Relaxed surfaces of Hf6Zr3N (Cmc21)

Miller indices refer to the conventional cell with roughly a = 9.7 Å, b = 16.7 Å, c = 5.1 Å. A slab's termination, or an adsorbate's site, needn't be the most stable one. Unless it was free, the lattice is the bulk crystal's, which may come from another functional.

A (331) slab (60 Hf, 10 N and 30 Zr atoms), relaxed in r2SCAN with the first 40 atoms held:
100
Lattice="9.6735 0 0 4.7853 17.5072 0 0 0 26.2884" pbc="T T F"
Zr 2.402 2.043 10.973
Hf 5.671 2.016 10.987
Hf 8.837 2.008 10.992
Hf 3.991 7.872 11.002
Hf 7.232 7.897 10.989
Zr 10.468 7.861 11.007
Hf 5.615 13.723 11.008
Zr 8.806 13.726 11.015
Hf 12.063 13.706 10.953
N 7.25 0.469 11.202
Hf 4.003 4.72 11.376
Zr 7.272 4.723 11.408
Hf 10.51 4.72 11.368
Hf 12.07 10.537 11.411
Zr 5.653 10.601 11.395
Hf 8.844 10.592 11.396
Hf 7.227 16.418 11.414
Hf 10.468 16.415 11.386
Zr 13.664 16.413 11.374
N 2.424 8.558 12.416
Hf 7.277 0.689 13.411
Zr 2.402 6.533 13.431
Hf 5.671 6.506 13.445
Hf 8.837 6.498 13.45
Hf 7.232 12.387 13.447
Hf 0.829 0.706 13.466
Zr 4.021 0.709 13.473
Hf 3.991 12.362 13.46
Zr 10.468 12.351 13.465
N 7.25 4.959 13.66
Hf 5.683 3.398 13.844
Zr 8.879 3.396 13.832
Hf 4.003 9.211 13.835
Hf 10.51 9.21 13.826
Hf 2.442 3.401 13.872
Zr 7.272 9.213 13.866
Hf 12.07 15.027 13.869
Zr 5.653 15.091 13.853
Hf 8.844 15.083 13.854
N 12.097 13.048 14.874
N 7.205 16.8 8.231
Zr 7.189 14.822 8.467
Hf 7.233 3.394 8.62
Zr 10.483 3.406 8.599
Zr 8.836 9.191 8.632
Hf 12.078 9.224 8.646
N 12.024 13.476 8.626
Hf 4.001 3.397 8.664
Hf 5.601 9.18 8.69
Hf 10.472 14.973 8.68
Hf 13.605 14.961 8.656
Hf 0.79 0.242 8.961
Hf 4.05 0.233 8.99
Zr 7.258 0.174 8.979
Hf 2.406 6.032 9.016
Zr 5.677 6.003 9.011
Hf 8.844 5.994 9.031
Zr 3.956 11.881 8.988
Hf 10.503 11.882 9.046
Hf 7.254 11.74 9.07
N 2.42 4.055 9.979
Zr 4.048 5.184 15.943
Hf 7.261 5.204 15.86
Hf 10.489 5.185 15.932
Hf 5.66 10.996 15.896
Hf 8.852 10.988 15.92
Zr 12.087 11.021 15.89
Zr 10.466 16.819 15.93
Hf 13.651 16.834 15.904
Hf 7.241 16.867 15.892
N 7.246 9.463 16.117
Zr 0.883 2.009 16.348
Hf 7.279 2.015 16.29
Hf 5.682 7.883 16.326
Zr 8.868 7.868 16.329
Hf 3.993 13.693 16.328
Zr 7.285 13.705 16.28
Hf 10.532 13.677 16.346
Hf 4.061 2.027 16.361
Hf 2.452 7.862 16.388
N 7.306 0.039 17.313
Hf 2.413 3.922 18.235
Hf 8.902 3.906 18.184
Hf 5.714 15.538 18.243
Zr 5.661 3.898 18.268
Hf 7.287 9.746 18.275
Hf 10.53 9.742 18.292
Zr 4 9.761 18.341
Hf 8.761 15.505 18.295
Zr 12.098 15.559 18.363
Hf 8.861 0.718 18.636
Hf 7.265 6.51 18.632
Hf 5.686 12.431 18.625
Zr 2.492 0.706 18.655
Hf 5.751 0.696 18.65
Hf 4.082 6.535 18.657
Zr 10.519 6.517 18.706
Hf 12.121 12.323 18.707
Zr 8.848 12.405 18.686
N 7.22 13.975 18.672

A (061) slab (60 Hf, 10 N and 30 Zr atoms), relaxed in r2SCAN with the first 40 atoms held:
100
Lattice="9.7248 0 0 -4.8624 17.4859 0 0 0 26.2828" pbc="T T F"
N 4.862 17.292 11.439
Zr 1.599 3.627 12.432
Zr 8.126 3.627 12.432
Zr 4.862 3.666 12.425
Hf 0 9.451 12.396
Hf 3.254 9.474 12.448
Hf 6.471 9.474 12.448
Hf -1.598 15.257 12.445
Hf 1.598 15.257 12.445
Hf 4.862 15.3 12.418
N 0 13.727 12.634
Hf 1.598 0.478 12.826
Hf 8.127 0.478 12.826
Hf 4.862 0.478 12.878
Hf 0 6.277 12.871
Hf 3.254 6.334 12.863
Hf 6.471 6.334 12.863
Zr -1.599 12.139 12.857
Zr 1.599 12.139 12.857
Zr 4.862 12.154 12.893
N 0 4.302 13.887
Hf 0 13.946 14.844
Hf 0 2.31 14.866
Hf 3.264 2.267 14.894
Hf 6.461 2.267 14.894
Zr -1.599 8.123 14.88
Zr 1.599 8.123 14.88
Zr 4.862 8.161 14.873
Hf -3.254 13.969 14.897
Hf 3.254 13.969 14.897
N 4.862 0.736 15.082
Hf 1.598 4.974 15.274
Hf 4.862 4.974 15.326
Hf 8.127 4.974 15.274
Hf 0 10.773 15.32
Hf 3.254 10.829 15.311
Hf 6.471 10.829 15.311
Zr -1.599 16.634 15.305
Zr 1.599 16.634 15.305
Zr 4.862 16.649 15.341
Hf 0 0.49 7.63
N 0 4.782 7.64
Zr -3.286 12.121 7.616
Zr 3.285 12.121 7.616
Zr 0 12.167 7.584
Hf 3.245 0.465 7.675
Hf 6.481 0.465 7.675
Hf -1.584 6.274 7.662
Hf 1.584 6.274 7.663
Hf 4.863 6.323 7.669
Zr 1.548 3.145 8.017
Zr 4.863 3.07 8.013
Zr 8.177 3.145 8.017
Hf 0 8.941 8.041
Hf 4.862 14.736 8.009
Hf 3.313 8.928 8.067
Hf 6.412 8.928 8.067
Hf -1.582 14.733 8.073
Hf 1.581 14.733 8.073
N 4.862 12.787 9.012
Zr -3.27 16.638 9.947
Zr 3.27 16.638 9.947
Hf 0 4.943 9.97
Hf 3.253 4.993 9.955
Hf 6.472 4.993 9.955
Hf -1.587 10.796 9.957
Hf 1.587 10.796 9.957
Hf 4.862 10.803 9.996
Zr 0 16.675 9.958
N 0 9.237 10.19
Hf 0 1.788 10.428
Hf 3.255 1.858 10.393
Hf 6.47 1.857 10.393
Zr -1.606 7.646 10.412
Zr 1.606 7.647 10.411
Zr 4.862 7.639 10.437
Hf -3.259 13.465 10.381
Hf 0 13.454 10.443
Hf 3.26 13.465 10.381
N 0 8.796 16.319
Hf 1.577 1.051 17.244
Hf 4.863 1.112 17.243
Hf 8.148 1.051 17.244
Zr 4.862 12.741 17.249
Hf 0 6.808 17.267
Hf 3.325 6.81 17.255
Hf 6.4 6.81 17.255
Zr -1.649 12.605 17.318
Zr 1.649 12.605 17.318
N 4.862 5.291 17.647
Hf -1.595 9.431 17.634
Hf 1.596 9.431 17.634
Hf 4.862 9.515 17.59
Hf -3.26 15.376 17.585
Hf 3.261 15.376 17.585
Zr 0 3.612 17.734
Zr 3.27 3.71 17.671
Zr 6.455 3.71 17.671
Hf 0 15.483 17.812
N 0 13.544 18.106

A (001) slab (48 Hf, 8 N and 24 Zr atoms), relaxed in r2SCAN with the first 38 atoms held:
80
Lattice="9.6735 0 0 -0.1029 16.8139 0 0 0 25.2377" pbc="T T F"
Hf 0.836 0.486 11.309
Hf 4.003 0.479 11.313
Zr 7.272 0.453 11.331
Hf 2.396 3.242 11.313
Hf 0.794 6.087 11.338
Zr 3.991 6.096 11.331
Zr 2.384 8.86 11.331
Hf 5.622 8.893 11.309
Hf 8.788 8.886 11.313
Hf 7.182 11.649 11.313
Hf 5.58 14.493 11.338
Zr 8.776 14.503 11.331
Zr 5.653 3.287 11.361
Hf 8.844 3.282 11.354
Hf 7.227 6.063 11.354
Zr 0.764 11.694 11.361
Hf 3.956 11.689 11.354
Hf 2.339 14.47 11.354
N 2.361 6.998 12.619
N 7.147 15.405 12.619
Zr 0.795 2.311 13.89
Hf 3.991 2.32 13.897
Hf 7.232 2.344 13.914
Hf 5.615 5.125 13.914
Zr 8.806 5.12 13.921
Hf 2.389 5.165 13.873
Hf 0.782 7.928 13.873
Hf 3.949 7.921 13.868
Zr 7.187 7.954 13.89
Zr 5.58 10.718 13.89
Hf 8.776 10.727 13.897
Hf 2.344 10.751 13.914
Hf 0.726 13.532 13.914
Zr 3.918 13.527 13.921
Hf 7.174 13.572 13.873
Hf 5.568 16.335 13.873
Hf 8.734 16.328 13.868
Zr 2.299 16.361 13.89
N 2.364 6.999 7.941
Hf 2.382 5.172 8.801
Hf 0.784 7.917 8.805
Hf 3.95 7.925 8.78
Zr 7.198 7.963 8.849
Zr 0.793 2.291 8.854
Hf 4.011 2.311 8.896
Hf 7.215 2.353 8.9
Hf 5.659 5.078 8.927
Zr 8.763 5.088 8.933
Hf 2.329 10.819 8.934
Zr 5.606 10.75 8.854
Hf 8.783 10.751 8.899
Hf 0.734 13.515 8.908
Zr 3.904 13.529 8.92
Hf 7.171 13.583 8.929
Hf 5.58 16.325 8.924
Hf 8.728 16.321 8.898
Zr 2.311 16.364 8.862
N 2.421 1.414 10.097
N 7.207 9.809 10.094
N 2.417 1.408 15.132
N 7.203 9.81 15.131
Hf 3.98 0.495 16.344
Zr 5.629 3.314 16.327
Hf 8.868 3.312 16.327
Hf 0.79 6.081 16.284
Zr 3.963 6.087 16.314
Hf 7.239 6.068 16.314
Zr 2.367 8.841 16.312
Hf 8.775 8.882 16.35
Hf 7.181 11.616 16.344
Zr 0.775 11.664 16.327
Hf 3.953 11.678 16.32
Hf 2.353 14.472 16.329
Zr 7.26 0.441 16.438
Hf 0.871 0.51 16.365
Hf 2.39 3.237 16.351
Hf 5.642 8.9 16.366
Hf 5.58 14.497 16.415
Zr 8.757 14.503 16.437
N 7.144 15.406 17.306

A (221) slab (48 Hf, 8 N and 24 Zr atoms), relaxed in r2SCAN with the first 28 atoms held:
80
Lattice="9.6735 0 0 4.7853 13.2472 0 0 0 27.1048" pbc="T T F"
N 7.209 5.261 11.374
Hf 5.58 13.173 11.819
Zr 8.776 13.174 11.807
Hf 12.012 13.171 11.848
N 2.361 1.494 11.928
Hf 3.949 3.046 12.007
Zr 7.187 3.084 11.995
Hf 10.456 3.054 12.004
Zr 2.384 5.636 12.92
Hf 5.622 5.641 12.88
Hf 8.788 5.64 12.889
Zr 5.58 8.794 13.108
Hf 8.776 8.805 13.105
Hf 12.017 8.833 13.097
Hf 7.182 11.349 14.002
Zr 10.438 11.414 13.997
Hf 13.63 11.406 13.997
Hf 2.389 1.3 14.14
Hf 5.615 1.307 14.196
Zr 8.806 1.309 14.205
N 7.209 9.217 14.622
Zr 3.991 3.882 15.056
Hf 7.227 3.88 15.096
Hf 10.468 3.882 15.068
N 2.361 5.45 15.176
Zr 7.187 7.04 15.244
Hf 3.949 7.002 15.256
Hf 10.456 7.01 15.253
Hf 7.189 3.35 7.649
Hf 3.928 3.42 7.728
Zr 10.447 3.399 7.691
Hf 10.399 6.532 7.84
Zr 3.925 6.57 7.765
Hf 7.208 6.596 7.798
N 7.205 1.391 8.26
Hf 12.055 9.11 8.62
Zr 8.725 9.174 8.603
N 7.126 10.79 8.555
Zr 11.96 12.528 8.641
Hf 5.633 9.147 8.685
Hf 8.693 12.297 8.824
Hf 5.586 12.294 8.855
Hf 5.566 1.675 9.646
Zr 2.367 1.638 9.658
Hf 8.831 1.66 9.663
Hf 8.768 4.842 9.836
Hf 2.324 4.883 9.85
Zr 5.61 4.883 9.825
Hf 3.948 7.486 10.73
Zr 10.442 7.501 10.727
Hf 7.207 7.397 10.761
Hf 7.183 10.584 10.909
Hf 10.399 10.649 10.856
Zr 3.907 10.651 10.884
Hf 5.649 9.543 16.208
Hf 8.769 9.555 16.198
Zr 12.07 9.578 16.157
Hf 8.763 12.737 16.342
Hf 12.027 12.777 16.35
Zr 5.571 12.715 16.367
Hf 2.395 2.112 17.192
Zr 5.693 2.068 17.279
Hf 8.833 2.115 17.28
Hf 5.622 5.247 17.4
Hf 2.394 5.315 17.383
Zr 8.804 5.281 17.442
N 7.199 13.22 17.843
Hf 7.228 7.746 18.286
Zr 3.951 7.834 18.321
Hf 10.475 7.889 18.258
Hf 10.494 11.035 18.407
Hf 13.552 10.986 18.459
Zr 7.208 11.068 18.54
N 12.012 9.404 18.55
Hf 0.867 0.419 19.283
Hf 3.962 0.419 19.271
Zr 7.291 0.398 19.287
Hf 3.98 3.581 19.3
Hf 7.217 3.602 19.379
Zr 10.507 3.593 19.361

A (111) slab (36 Hf, 6 N and 18 Zr atoms), relaxed in r2SCAN with the first 20 atoms held:
60
Lattice="9.6735 0 0 4.7853 9.8428 0 0 0 26.8969" pbc="T T F"
Zr 0.795 0.652 11.872
Hf 3.991 0.664 11.874
Hf 7.232 0.693 11.875
Zr 3.991 5.216 12.09
Hf 7.227 5.2 12.127
Hf 10.468 5.212 12.101
N 12.035 6.656 12.721
Hf 3.949 8.094 13.309
Zr 7.187 8.134 13.31
Hf 10.456 8.103 13.308
N 2.424 0.552 13.442
Hf 2.396 2.769 13.559
Zr 5.653 2.832 13.577
Hf 8.844 2.825 13.574
Hf 12.063 5.743 14.745
Hf 5.615 5.73 14.801
Zr 8.806 5.73 14.81
Hf 0.836 0.413 14.989
Hf 4.003 0.409 14.996
Zr 7.272 0.396 15.025
Hf 8.78 7.924 7.642
Zr 5.595 7.966 7.579
Hf 12.021 8.014 7.621
Hf 7.244 2.3 7.857
Zr 3.925 2.412 7.878
Hf 10.526 2.435 7.943
N 2.348 4.008 8.211
Hf 3.9 5.451 8.792
Zr 7.185 5.472 8.834
Hf 10.492 5.474 8.827
N 7.202 7.749 9.052
Hf 8.837 0.118 9.237
Hf 2.404 0.13 9.307
Zr 5.667 0.11 9.261
Hf 5.63 3.061 10.305
Zr 8.771 3.068 10.326
Hf 2.406 3.094 10.371
Hf 5.629 7.5 10.58
Hf 8.772 7.491 10.613
Zr 12.054 7.474 10.641
Hf 3.983 3.403 16.248
Hf 7.224 3.444 16.27
Zr 10.478 3.38 16.254
Zr 3.983 7.903 16.531
Hf 10.455 7.905 16.544
Hf 7.242 7.855 16.555
N 12.035 9.399 17.04
Zr 2.412 0.963 17.616
Hf 5.66 1 17.672
Hf 8.845 0.99 17.697
N 2.417 3.216 17.82
Zr 5.653 5.463 17.985
Hf 8.859 5.461 17.968
Hf 12.068 5.465 17.961
Hf 5.609 8.572 18.985
Zr 8.811 8.567 19.043
Hf 12.049 8.621 18.99
Hf 3.998 3.135 19.243
Zr 7.273 3.064 19.305
Hf 10.513 3.151 19.26

A (311) slab (48 Hf, 8 N and 24 Zr atoms), relaxed in r2SCAN with the first 29 atoms held:
80
Lattice="10.9444 0 0 -0.5587 14.0739 0 0 0 25.1125" pbc="T T F"
Hf 6.347 9.653 10.396
N 3.87 2.363 10.766
Hf 4.689 4.396 11.129
Hf 0.855 9.145 11.137
N 6.958 7.68 11.211
Hf 7.976 13.828 11.157
Zr 5.913 1.522 11.264
Zr 2.098 6.199 11.301
Zr 9.203 10.935 11.295
Zr 7.541 5.646 12.018
Zr 0.408 0.953 12.057
Zr 3.727 10.322 12.055
Hf 8.763 2.734 12.207
Hf 4.971 7.418 12.168
Hf 1.083 12.124 12.187
Hf 3.308 2.168 12.905
Hf 10.439 6.844 12.943
Hf 6.548 11.532 12.944
Hf 0.69 3.952 13.085
Hf 7.767 8.605 13.06
Hf 3.953 13.281 13.098
N 1.476 5.992 13.469
Hf 2.295 8.024 13.832
Hf 9.405 12.773 13.84
Hf 6.14 3.383 13.86
N 4.564 11.308 13.914
Zr 7.368 0.489 13.997
Zr 3.519 5.151 13.967
Zr -0.296 9.828 14.004
Hf 7.615 9.013 7.739
Hf 0.429 4.256 7.771
Hf 3.675 13.581 7.782
Hf 1.643 1.335 7.881
Hf 8.919 6.09 7.881
Hf 5.01 10.803 7.855
N 5.705 12.82 8.008
Hf 7.035 0.685 8.546
N 9.34 4.078 8.451
Hf 3.285 5.525 8.521
Zr 4.406 2.456 8.604
Hf 10.328 10.113 8.575
Zr 7.715 11.913 8.622
Zr 0.702 7.175 8.661
Zr 9.988 2.055 9.294
Zr 6.215 6.758 9.296
Zr 2.324 11.372 9.347
Hf 7.414 3.741 9.439
Hf 3.486 8.409 9.541
Hf -0.286 13.105 9.539
Hf 1.894 3.251 10.27
Hf 8.969 7.924 10.279
Hf 5.155 12.587 10.291
Hf 3.049 0.309 10.422
Hf 10.169 4.963 10.437
Zr 5.172 9.274 14.694
Zr 1.322 13.94 14.69
Zr 9.011 4.564 14.757
Hf 10.202 1.624 14.883
Hf 6.379 6.355 14.887
Hf 2.57 11.016 14.881
Hf 0.895 5.844 15.574
Hf 8.096 10.513 15.641
Hf 4.677 1.164 15.656
Hf 2.062 2.792 15.766
Hf 9.143 7.653 15.825
Hf 5.29 12.221 15.778
N 10.027 9.672 16.273
Hf 7.592 2.425 16.438
Hf -0.148 11.725 16.438
Hf 3.76 7.144 16.479
Zr 5.041 4.201 16.601
Zr 1.109 8.869 16.62
Zr 8.224 13.518 16.597
N 2.757 0.866 16.659
Zr 10.369 3.483 17.276
Hf 7.779 5.344 17.345
Zr 6.452 8.211 17.278
Zr 2.641 12.893 17.294
Hf 0.741 0.649 17.362
Hf 3.958 9.986 17.423

A (041) slab (48 Hf, 8 N and 24 Zr atoms), relaxed in r2SCAN with the first 27 atoms held:
80
Lattice="9.7248 0 0 -4.8624 13.2191 0 0 0 27.0777" pbc="T T F"
Hf 4.862 2.693 11.857
Hf 1.609 2.75 11.858
Hf 8.116 2.75 11.858
Hf -1.609 5.913 12.033
Hf 1.609 5.913 12.033
Hf 4.862 5.9 11.977
N 4.862 0.564 12.488
Zr 3.264 8.456 12.928
Zr 6.461 8.456 12.928
Zr 0 8.464 12.966
N 4.862 10.058 13.003
Hf -3.264 11.597 13.101
Hf 0 11.644 13.082
Hf 3.264 11.597 13.101
Hf 0 0.958 14.027
Hf 3.264 0.967 13.977
Hf 6.461 0.967 13.977
Zr 3.264 4.135 14.172
Zr 6.461 4.135 14.172
Zr 0 4.174 14.172
Hf -1.609 6.715 15.097
Hf 1.609 6.715 15.097
Hf 4.862 6.658 15.095
Hf 4.862 9.864 15.216
Hf -1.609 9.877 15.271
Hf 1.609 9.877 15.271
N 4.862 4.528 15.727
Zr 4.862 9.374 7.734
Hf -1.557 6.13 7.795
Hf 1.557 6.13 7.795
Hf 4.862 6.121 7.764
Zr -1.56 9.305 7.788
Zr 1.56 9.305 7.788
Hf 0 11.867 8.61
Hf -3.286 11.861 8.689
Hf 3.286 11.861 8.689
Hf 1.611 1.953 8.836
Hf 4.862 1.983 8.815
Hf 8.114 1.953 8.836
N 0 9.768 9.282
Zr 0 4.423 9.745
Zr 3.242 4.458 9.699
Zr 6.483 4.458 9.699
N 4.862 6.081 9.838
Hf 3.266 7.649 9.838
Hf 6.459 7.649 9.838
Hf 0 7.631 9.916
Hf -1.602 10.233 10.735
Hf 1.602 10.233 10.735
Hf 4.862 10.195 10.788
Zr 0 0.238 10.87
Zr 3.283 0.208 10.864
Zr 6.442 0.208 10.864
Zr -3.266 12.379 16.231
Zr 0 12.408 16.236
Zr 3.266 12.379 16.231
N 0 0.785 16.268
Hf 1.605 2.324 16.337
Hf 8.12 2.324 16.337
Hf 4.862 2.398 16.337
Hf 0 4.957 17.171
Hf 3.28 4.928 17.257
Hf 6.444 4.928 17.257
Zr 0 8.197 17.443
Zr 3.213 8.158 17.369
Zr 6.512 8.158 17.369
Hf -1.596 10.691 18.236
Hf 1.596 10.691 18.236
Hf 0 0.683 18.436
Hf 3.296 0.722 18.433
Hf 6.429 0.722 18.433
Hf 4.862 10.48 18.434
N 4.862 8.434 18.837
Zr 1.576 3.261 19.299
Zr 8.149 3.261 19.299
Zr 4.862 3.197 19.383
Hf -1.515 6.355 19.365
Hf 1.515 6.355 19.365
Hf 4.862 6.487 19.424
N 0 4.826 19.545

A (151) slab (48 Hf, 8 N and 24 Zr atoms), relaxed in r2SCAN with the first 29 atoms held:
80
Lattice="10.9897 0 0 -0.4659 14.0773 0 0 0 25.1018" pbc="T T F"
Hf 9.799 1.245 10.402
N 6.805 8.061 10.748
Zr 4.28 0.773 11.118
Hf 0.475 5.447 11.143
Hf 7.635 10.086 11.127
N 9.915 13.341 11.222
Hf 1.668 2.517 11.298
Zr 8.819 7.176 11.281
Hf 5.017 11.87 11.307
Zr 7.183 1.959 12.025
Hf 3.323 6.652 12.033
Hf 10.512 11.353 12.007
Hf 4.515 3.722 12.188
Zr 0.704 8.406 12.22
Hf 7.917 13.102 12.161
Zr 10.012 3.157 12.91
Hf 6.223 7.86 12.882
Hf 2.422 12.532 12.933
Hf 0.222 0.222 13.045
Hf 7.415 4.888 13.093
Zr 3.606 9.621 13.087
N 4.421 11.705 13.438
Zr 1.896 4.417 13.809
Hf 9.081 9.09 13.834
Hf 5.251 13.729 13.818
N 7.997 2.908 13.913
Hf 3.099 1.436 13.998
Hf 10.273 6.16 13.989
Zr 6.435 10.819 13.972
Hf 0.067 0.6 7.73
Zr 3.372 9.926 7.733
Zr 8.447 2.369 7.841
Hf 7.179 5.19 7.752
Hf 4.562 7.027 7.892
Hf 0.898 11.716 7.865
N 9.186 4.45 8.013
Hf 9.983 6.37 8.548
N 1.291 9.717 8.479
Zr 6.264 11.209 8.483
Hf 2.827 1.718 8.558
Zr 0.167 3.476 8.642
Hf 7.342 8.118 8.65
Hf 3.63 12.815 8.715
Hf 5.794 2.983 9.343
Hf 1.96 7.774 9.33
Zr 9.186 12.443 9.294
Zr 3.113 4.687 9.523
Hf 10.343 9.419 9.452
Hf 6.394 14.072 9.56
Zr 0.96 13.608 10.243
Hf 8.611 4.198 10.261
Hf 4.819 8.946 10.257
Zr 5.951 5.968 10.419
Hf 2.14 10.651 10.422
Zr 4.778 5.62 14.639
Hf 8.596 0.911 14.662
Hf 0.998 10.303 14.716
Hf 5.987 2.63 14.843
Hf 2.123 7.324 14.856
Zr 9.314 12.034 14.865
Hf 3.834 11.554 15.549
Hf 0.555 2.125 15.635
Zr 7.59 6.884 15.667
Hf 8.756 3.832 15.757
Hf 4.972 8.483 15.8
Zr 1.14 13.324 15.856
N 2.519 1.331 16.225
Hf 3.278 3.379 16.385
Zr 10.553 8.159 16.421
Hf 6.712 12.882 16.441
Hf 0.688 5.126 16.518
Hf 7.931 9.891 16.533
Zr 4.516 0.504 16.601
N 5.599 6.524 16.66
Hf 6.04 4.511 17.197
Zr 2.325 9.233 17.242
Hf 9.404 13.942 17.184
Hf 3.569 6.327 17.339
Hf -0.291 11.033 17.323
Zr 7.401 1.632 17.444

A (241) slab (48 Hf, 8 N and 24 Zr atoms), relaxed in r2SCAN with the first 29 atoms held:
80
Lattice="10.9444 0 0 0.4678 14.1125 0 0 0 25.081" pbc="T T F"
Hf 6.348 4.242 10.39
N 9.322 11.053 10.766
Hf 0.894 3.737 11.133
Hf 8.513 13.091 11.119
N 5.786 2.25 11.194
Zr 4.683 8.438 11.164
Zr 10.665 0.761 11.281
Hf 3.516 5.506 11.279
Hf 7.338 10.19 11.26
Zr 5.164 0.234 12.018
Hf 8.966 4.928 12.047
Hf 1.859 9.635 12.045
Hf 7.768 1.992 12.162
Zr 0.698 6.713 12.167
Hf 4.481 11.405 12.191
Hf 2.292 1.415 12.936
Zr 6.138 6.118 12.941
Hf 9.933 10.841 12.891
Hf 4.967 3.183 13.036
Hf 8.742 7.876 13.085
Zr 1.609 12.623 13.053
N 0.304 0.575 13.461
Hf 10.439 2.612 13.814
Hf 3.288 7.371 13.829
N 8.18 5.884 13.889
Zr 7.077 12.072 13.859
Zr 2.115 4.395 13.976
Hf 5.91 9.14 13.974
Hf 9.732 13.824 13.955
Hf 5.096 3.589 7.735
Zr 1.792 12.959 7.736
Zr 7.678 5.37 7.816
Hf 8.945 8.164 7.752
Hf 3.827 0.637 7.867
Hf 0.616 10.014 7.863
N 6.913 7.42 8.016
Hf 9.395 0.115 8.514
Zr 2.322 4.736 8.522
N 3.89 12.765 8.457
Hf 6.172 9.36 8.563
Zr 8.797 11.127 8.594
Hf 1.082 1.725 8.676
Hf 4.988 6.484 8.667
Hf 6.491 1.338 9.332
Zr 3.191 10.765 9.29
Hf 10.333 5.984 9.366
Hf 5.804 12.407 9.449
Zr 9.267 2.978 9.526
Hf 2.066 7.699 9.511
Hf 11.29 11.943 10.247
Zr 3.724 2.512 10.266
Hf 7.543 7.167 10.272
Zr 10.187 8.981 10.388
Hf 3.046 13.65 10.41
Zr 7.552 3.858 14.675
Hf 0.408 8.561 14.661
Hf 4.199 13.273 14.727
Hf 10.171 5.604 14.847
Zr 3.089 10.274 14.828
Hf 6.41 0.902 14.857
Hf 0.916 0.419 15.562
Hf 4.625 5.071 15.675
Zr 8.559 9.834 15.686
Zr 3.608 2.193 15.83
Hf 7.439 6.795 15.751
Hf 11.179 11.462 15.755
N 2.66 4.279 16.263
Hf 1.917 6.35 16.388
Hf 5.626 11.131 16.416
Zr 9.011 1.743 16.498
Hf 8.255 12.86 16.54
Hf 0.699 3.469 16.559
Zr 4.553 8.09 16.554
N 10.563 9.506 16.625
Hf 6.318 2.762 17.207
Hf 2.877 12.183 17.188
Zr 10.104 7.47 17.262
Hf 1.625 9.313 17.328
Hf 8.79 4.573 17.405
Zr 5.506 13.985 17.359
